Relaxed structures: P63/mmc MoTe2(0001) on P21/c Ba2TiO4(010)

6 cells of MoTe2(0001) on 1 of Ba2TiO4(010), with [1-100] along [100]; the film is strained by +1.9% and −4.0% in the plane and +1.2% along its normal. The learned potential PET-MAD placed the film on the substrate, for up to three pairs of terminations. DFT then relaxed up to 6 Å on each side of the interface, with the rest of the substrate held and the rest of the film rigid, and the same atoms of each slab alone.

The interface (20 Ba, 24 Mo, 40 O, 48 Te and 10 Ti atoms), relaxed in r2SCAN+rVV10:
142
Lattice="6.0955 0 0 -0.6258 10.4784 0 0 0 60.48" pbc="T T F"
Ba 1.242 2.204 6.944
O 0.385 10.224 6.87
O 2.533 4.056 8.122
Ba 1.255 6.391 8.06
O 4.889 5.83 8.274
O 5.377 2.823 8.365
Ti 0.965 9.762 8.483
O 2.451 8.732 8.713
Ti 4.248 4.24 8.788
O 2.009 0.936 9.182
Ba 4.633 0.496 9.412
O -0.347 9.038 9.523
O 1.385 5.982 10.509
Ba 4.061 7.257 10.47
Ba 1.417 3.168 10.602
O 4.082 4.382 10.583
Ba 0.886 9.657 11.83
O 5.98 1.44 11.92
O 3.537 9.712 11.967
Ti 1.098 6.106 12.277
O 3.047 1.958 12.385
O -0.314 7.197 12.622
Ti 4.459 0.866 12.729
O 0.792 4.468 13.034
O 2.63 6.692 13.075
Ba 4.205 4.447 13.211
O 0.733 9.768 14.333
Ba 1.254 2.08 14.413
Ba 4.216 8.399 14.42
O 4.737 0.71 14.5
Ba 1.265 6.032 15.622
O 2.839 3.786 15.758
O 4.678 6.011 15.799
Ti 1.011 9.612 16.104
O 5.784 3.281 16.211
O 2.423 8.521 16.449
Ti 4.372 4.373 16.556
O 1.943 0.772 16.861
O -0.521 9.025 16.902
Ba 4.626 0.793 17.038
Ba 1.481 3.159 18.24
O 1.376 5.949 18.16
Ba 3.989 7.319 18.247
O 4.094 4.529 18.327
Ba 0.844 9.686 19.449
O 5.991 1.453 19.585
O 3.527 9.707 19.626
Ti 1.098 6.106 19.931
O 3.047 1.958 20.038
O -0.312 7.206 20.252
Ti 4.465 0.879 20.373
O 0.804 4.477 20.723
O 2.628 6.672 20.723
Ba 4.237 4.429 20.831
Ba 4.142 8.405 22.016
O 0.779 9.674 22.028
O 4.767 0.755 22.14
Ba 1.335 1.978 22.169
O 3.052 3.715 23.152
Ba 1.284 5.655 23.257
O 4.746 6.062 23.445
Ti 0.933 9.46 23.81
O 5.835 3.44 24.063
Ti 4.332 4.445 24.214
O 2.066 8.03 24.154
O 2.175 0.558 24.392
O 5.301 9.253 24.428
Ba 4.648 1.087 24.611
Ba 4.007 7.451 25.594
O 3.685 4.943 25.818
Te 2.463 0.475 28.537
Te 5.401 2.225 28.546
Te 2.248 3.958 28.499
Te 5.215 5.691 28.55
Te 2.022 7.454 28.591
Te 4.997 9.229 28.585
Mo 1.346 2.195 30.348
Mo 4.257 3.943 30.336
Mo 4.476 0.453 30.363
Mo 1.136 5.651 30.366
Mo 4.086 7.424 30.359
Mo 0.925 9.195 30.372
Te 5.403 2.233 32.148
Te 2.459 0.485 32.175
Te 2.257 3.952 32.17
Te 5.194 5.698 32.161
Te 2.047 7.449 32.161
Te 4.983 9.208 32.169
Te 4.483 0.414 35.676
Te 1.331 2.161 35.676
Te 4.275 3.907 35.676
Te 1.123 5.653 35.676
Te 4.066 7.4 35.676
Te 0.914 9.146 35.676
Mo 2.452 0.439 37.487
Mo 5.395 2.186 37.487
Mo 2.243 3.932 37.487
Mo 5.187 5.678 37.487
Mo 2.035 7.425 37.487
Mo 4.978 9.171 37.487
Te 4.482 0.415 39.299
Te 1.331 2.161 39.299
Te 4.274 3.908 39.299
Te 1.122 5.654 39.299
Te 4.065 7.4 39.299
Te 0.913 9.147 39.299
Te 2.449 0.444 42.876
Te 5.393 2.191 42.876
Te 2.241 3.937 42.876
Te 5.184 5.684 42.876
Te 2.032 7.43 42.876
Te 4.976 9.176 42.876
Mo 4.48 0.42 44.687
Mo 1.328 2.166 44.687
Mo 4.271 3.913 44.687
Mo 1.119 5.659 44.687
Mo 4.062 7.405 44.687
Mo 0.91 9.152 44.687
Te 2.451 0.443 46.499
Te 5.395 2.189 46.499
Te 2.243 3.936 46.499
Te 5.186 5.682 46.499
Te 2.034 7.429 46.499
Te 4.978 9.175 46.499
Te 4.497 0.38 50.01
Te 1.345 2.126 50.01
Te 4.288 3.872 50.01
Te 1.136 5.619 50.01
Te 4.08 7.365 50.01
Te 0.928 9.112 50.01
Mo 2.464 0.406 51.819
Mo 5.408 2.152 51.819
Mo 2.256 3.899 51.819
Mo 5.199 5.645 51.819
Mo 2.047 7.392 51.819
Mo 4.991 9.138 51.819
Te 4.497 0.381 53.622
Te 1.345 2.127 53.622
Te 4.288 3.873 53.622
Te 1.136 5.62 53.622
Te 4.08 7.366 53.622
Te 0.928 9.113 53.622

The strained slab of P63/mmc MoTe2(0001) alone (24 Mo and 48 Te atoms), relaxed in r2SCAN+rVV10:
72
Lattice="6.0955 0 0 -0.6258 10.4784 0 0 0 38.4" pbc="T T F"
Te 2.457 0.445 6.673
Te 5.402 2.193 6.673
Te 2.249 3.938 6.674
Te 5.191 5.685 6.673
Te 2.039 7.43 6.674
Te 4.983 9.176 6.673
Mo 4.485 0.422 8.478
Mo 1.333 2.168 8.479
Mo 4.276 3.915 8.478
Mo 1.123 5.661 8.478
Mo 4.066 7.408 8.479
Mo 0.915 9.154 8.477
Te 2.454 0.446 10.286
Te 5.399 2.193 10.287
Te 2.246 3.94 10.285
Te 5.188 5.686 10.286
Te 2.037 7.433 10.287
Te 4.982 9.178 10.285
Te 4.505 0.386 13.782
Te 1.353 2.132 13.782
Te 4.296 3.878 13.782
Te 1.144 5.625 13.782
Te 4.087 7.371 13.782
Te 0.935 9.117 13.782
Mo 2.473 0.41 15.593
Mo 5.417 2.157 15.593
Mo 2.265 3.903 15.593
Mo 5.208 5.649 15.593
Mo 2.056 7.396 15.593
Mo 5 9.142 15.593
Te 4.504 0.386 17.404
Te 1.352 2.132 17.404
Te 4.295 3.879 17.404
Te 1.143 5.625 17.404
Te 4.087 7.371 17.404
Te 0.935 9.118 17.404
Te 2.471 0.416 20.982
Te 5.414 2.162 20.982
Te 2.262 3.908 20.982
Te 5.206 5.655 20.982
Te 2.054 7.401 20.982
Te 4.997 9.148 20.982
Mo 4.501 0.391 22.793
Mo 1.349 2.138 22.793
Mo 4.292 3.884 22.793
Mo 1.14 5.63 22.793
Mo 4.084 7.377 22.793
Mo 0.932 9.123 22.793
Te 2.473 0.414 24.604
Te 5.416 2.161 24.604
Te 2.264 3.907 24.604
Te 5.207 5.653 24.604
Te 2.055 7.4 24.604
Te 4.999 9.146 24.604
Te 4.518 0.351 28.116
Te 1.366 2.097 28.116
Te 4.31 3.844 28.116
Te 1.158 5.59 28.116
Te 4.101 7.336 28.116
Te 0.949 9.083 28.116
Mo 2.486 0.377 29.924
Mo 5.429 2.124 29.924
Mo 2.277 3.87 29.924
Mo 5.221 5.616 29.924
Mo 2.069 7.363 29.924
Mo 5.012 9.109 29.924
Te 4.518 0.352 31.727
Te 1.366 2.098 31.727
Te 4.31 3.845 31.727
Te 1.158 5.591 31.727
Te 4.101 7.337 31.727
Te 0.949 9.084 31.727
